Relaxed crystal structures

Rb2HgPdCl6 (I4/mmm), relaxed in HSEsol:
{"group": "I4/mmm", "cell": {"a": 7.323, "c": 10.633}, "sites": [["Rb", "4d", 0, 0.5, 0.25], ["Hg", "2a", 0, 0, 0], ["Pd", "2b", 0, 0, 0.5], ["Cl", "4e", 0, 0, 0.2177], ["Cl", "8h", 0.279, 0.279, 0]]}

Rb2AgAuCl6 (I4/mmm), relaxed in HSEsol:
{"group": "I4/mmm", "cell": {"a": 7.141, "c": 10.977}, "sites": [["Rb", "4d", 0, 0.5, 0.25], ["Ag", "2a", 0, 0, 0], ["Au", "2b", 0, 0, 0.5], ["Cl", "4e", 0, 0, 0.2171], ["Cl", "8h", 0.2728, 0.2728, 0]]}

Rb2CuAuCl6 (I4/mmm), relaxed in HSEsol:
{"group": "I4/mmm", "cell": {"a": 7.09, "c": 10.56}, "sites": [["Rb", "4d", 0, 0.5, 0.25], ["Cu", "2a", 0, 0, 0], ["Au", "2b", 0, 0, 0.5], ["Cl", "4e", 0, 0, 0.2035], ["Cl", "8h", 0.2705, 0.2705, 0]]}

Rb2AgInCl6 (Fm-3m), relaxed in HSEsol:
{"group": "Fm-3m", "cell": {"a": 10.315}, "sites": [["Rb", "8c", 0.25, 0.25, 0.25], ["In", "4a", 0, 0, 0], ["Ag", "4b", 0.5, 0.5, 0.5], ["Cl", "24e", 0.2422, 0, 0]]}

Rb2AgCuCl6 (I4/mmm), relaxed in HSEsol:
{"group": "I4/mmm", "cell": {"a": 6.911, "c": 10.586}, "sites": [["Rb", "4d", 0, 0.5, 0.25], ["Ag", "2a", 0, 0, 0], ["Cu", "2b", 0, 0, 0.5], ["Cl", "4e", 0, 0, 0.2261], ["Cl", "8h", 0.2764, 0.2764, 0]]}

Rb2LiAgCl6 (I4/mmm), relaxed in HSEsol:
{"group": "I4/mmm", "cell": {"a": 7.036, "c": 10.476}, "sites": [["Rb", "4d", 0, 0.5, 0.25], ["Li", "2a", 0, 0, 0], ["Ag", "2b", 0, 0, 0.5], ["Cl", "4e", 0, 0, 0.2155], ["Cl", "8h", 0.2699, 0.2699, 0]]}

Rb2LuScCl6 (P-3m1), relaxed in HSEsol:
{"group": "P-3m1", "cell": {"a": 7.295, "c": 6.003}, "sites": [["Rb", "2d", "1/3", "2/3", 0.255], ["Lu", "1a", 0, 0, 0], ["Sc", "1b", 0, 0, 0.5], ["Cl", "6i", 0.1681, 0.8319, 0.7467]]}

Rb2CuAuCl6 (C2/m), relaxed in HSEsol:
{"group": "C2/m", "cell": {"a": 11.549, "b": 6.666, "c": 7.607, "beta": 85.75}, "sites": [["Rb", "4i", 0.3397, 0, 0.7577], ["Cu", "2a", 0, 0, 0], ["Au", "2c", 0, 0, 0.5], ["Cl", "4i", 0.161, 0, 0.1143], ["Cl", "8j", 0.8978, 0.2418, 0.3675]]}
